Relaxed structures: ZnAt2

One point defect at a time was put into ZnAt2: At-on-Zn antisite; O interstitial. The perfect cell has 30 atoms. Its lattice was held, and the atoms relaxed.

A neutral At-on-Zn antisite in ZnAt2 (I-42d), 30-atom cell, spin-polarized, relaxed in HSE06 (VASP):
{"group": "I-4", "cell": {"a": 14.943, "c": 11.719}, "sites": [["At", "2d", 0, 0.5, 0.75], ["At", "8g", 0.042, 0.3436, 0.1296], ["At", "8g", 0.0433, 0.8571, 0.3671], ["At", "8g", 0.0551, 0.8453, 0.885], ["At", "8g", 0.0588, 0.3249, 0.5875], ["At", "8g", 0.2443, 0.2544, 0.8555], ["Zn", "2b", 0, 0, 0.5], ["Zn", "8g", 0.103, 0.1971, 0.2443], ["Zn", "8g", 0.1105, 0.706, 0.0169]]}

A neutral At-on-Zn antisite in ZnAt2 (I-42d), 30-atom cell, spin-polarized, relaxed in PBEsol (VASP):
{"group": "I-4", "cell": {"a": 14.083, "c": 11.764}, "sites": [["At", "2d", 0, 0.5, 0.75], ["At", "8g", 0.045, 0.8466, 0.6173], ["At", "8g", 0.0472, 0.3516, 0.3703], ["At", "8g", 0.0526, 0.3146, 0.9162], ["At", "8g", 0.0526, 0.8547, 0.1356], ["At", "8g", 0.2341, 0.2602, 0.642], ["Zn", "2a", 0, 0, 0], ["Zn", "8g", 0.1048, 0.1962, 0.2549], ["Zn", "8g", 0.111, 0.7057, 0.4833]]}

A neutral At-on-Zn antisite in ZnAt2 (I-42d), 30-atom cell, spin-polarized, relaxed in r2SCAN (VASP):
{"group": "I-4", "cell": {"a": 14.556, "c": 11.82}, "sites": [["At", "2d", 0, 0.5, 0.75], ["At", "8g", 0.0445, 0.3469, 0.1299], ["At", "8g", 0.0474, 0.857, 0.3645], ["At", "8g", 0.0502, 0.8449, 0.8838], ["At", "8g", 0.0558, 0.3199, 0.584], ["At", "8g", 0.2393, 0.258, 0.8574], ["Zn", "2b", 0, 0, 0.5], ["Zn", "8g", 0.1043, 0.1963, 0.2446], ["Zn", "8g", 0.1111, 0.7058, 0.0176]]}

A neutral O interstitial in ZnAt2 (I-42d), 30-atom cell, relaxed in HSE06 (VASP):
31
Lattice="10.024 -3.3413 -5.8595 -3.3413 -10.024 -5.8595 -10.024 3.3413 -5.8595" pbc="T T T"
At -1.607 -8.409 -13.578
Zn -2.463 -5.804 -13.494
At -8.338 -8.252 -13.278
At -5.051 -5.071 -13.319
Zn 0.042 -6.87 -12.062
O -1.323 -5.428 -11.9
Zn -6.62 -6.732 -11.805
At 1.281 -1.983 -10.538
At -5.06 -1.559 -10.488
At 4.969 -11.739 -10.336
At -5.116 -8.413 -10.307
At -8.132 -5.038 -10.299
At 1.458 -8.216 -10.205
At -2.279 -4.962 -10.081
Zn -6.471 -3.332 -9.009
Zn -0.071 -10.019 -8.803
Zn -0.241 -3.281 -8.756
At -4.518 -4.815 -7.591
At 8.268 -4.979 -7.542
At 4.813 -1.727 -7.538
At 1.447 -4.917 -7.365
At -8.099 -1.905 -7.398
At -1.675 -1.568 -7.265
At -1.717 -8.546 -7.24
Zn 3.215 -3.304 -5.989
Zn 9.735 -3.358 -5.878
Zn -3.16 -3.218 -5.684
At -5.022 -1.699 -4.47
At 1.71 -1.657 -4.437
At -1.624 -4.959 -4.297
Zn -3.461 0.001 -2.978

A neutral O interstitial in ZnAt2 (I-42d), 30-atom cell, relaxed in PBEsol (VASP):
31
Lattice="9.447 -3.149 -5.882 -3.149 -9.447 -5.882 -9.447 3.149 -5.882" pbc="T T T"
At -1.596 -8.051 -13.614
Zn -2.328 -5.419 -13.56
At 1.391 -10.935 -13.435
At -4.874 -4.638 -13.381
Zn 0.074 -6.522 -12.152
O -1.209 -5.045 -11.974
Zn -6.277 -6.373 -11.846
At 1.349 -1.863 -10.534
At -4.618 -1.42 -10.505
At 4.643 -10.924 -10.343
At -4.696 -7.95 -10.345
At 1.54 -7.796 -10.316
At -7.822 -4.75 -10.343
At -2.226 -4.721 -10.1
Zn -6.082 -3.141 -9.075
Zn -0.049 -9.463 -8.862
Zn -0.253 -3.127 -8.814
At -4.288 -4.706 -7.593
At 7.82 -4.801 -7.496
At -7.623 -1.661 -7.476
At 1.366 -4.769 -7.383
At -4.752 1.486 -7.422
At -1.563 -7.907 -7.271
At -1.612 -1.359 -7.343
Zn 3.026 -3.102 -6.002
Zn 9.212 -3.117 -5.868
Zn -2.975 -3.041 -5.734
At -4.856 -1.62 -4.47
At 1.456 -1.56 -4.447
At -1.428 -4.711 -4.314
Zn -3.26 -0.017 -2.966

A neutral O interstitial in ZnAt2 (I-42d), 30-atom cell, relaxed in r2SCAN (VASP):
31
Lattice="9.7642 -3.2547 -5.9101 -3.2547 -9.7642 -5.9101 -9.7642 3.2547 -5.9101" pbc="T T T"
At -1.621 -8.258 -13.643
Zn -2.4 -5.627 -13.612
At -8.145 -8.121 -13.376
At -4.976 -4.873 -13.429
Zn 0.054 -6.7 -12.181
O -1.261 -5.24 -12.032
Zn -6.474 -6.571 -11.901
At 1.326 -1.908 -10.586
At -4.858 -1.495 -10.554
At 4.817 -11.36 -10.433
At -4.931 -8.204 -10.391
At -8.005 -4.904 -10.4
At 1.505 -8.033 -10.349
At -2.239 -4.85 -10.164
Zn -6.305 -3.245 -9.106
Zn -0.055 -9.761 -8.895
Zn -0.238 -3.215 -8.846
At 8.068 -4.909 -7.559
At -4.44 -4.782 -7.641
At 4.705 -1.624 -7.589
At -7.899 -1.784 -7.504
At 1.426 -4.852 -7.429
At -1.653 -1.482 -7.354
At -1.646 -8.25 -7.314
Zn 3.139 -3.213 -6.03
Zn 9.505 -3.248 -5.914
Zn -3.08 -3.155 -5.755
At -4.945 -1.669 -4.507
At 1.602 -1.608 -4.476
At -1.547 -4.863 -4.332
Zn -3.367 -0.022 -2.995
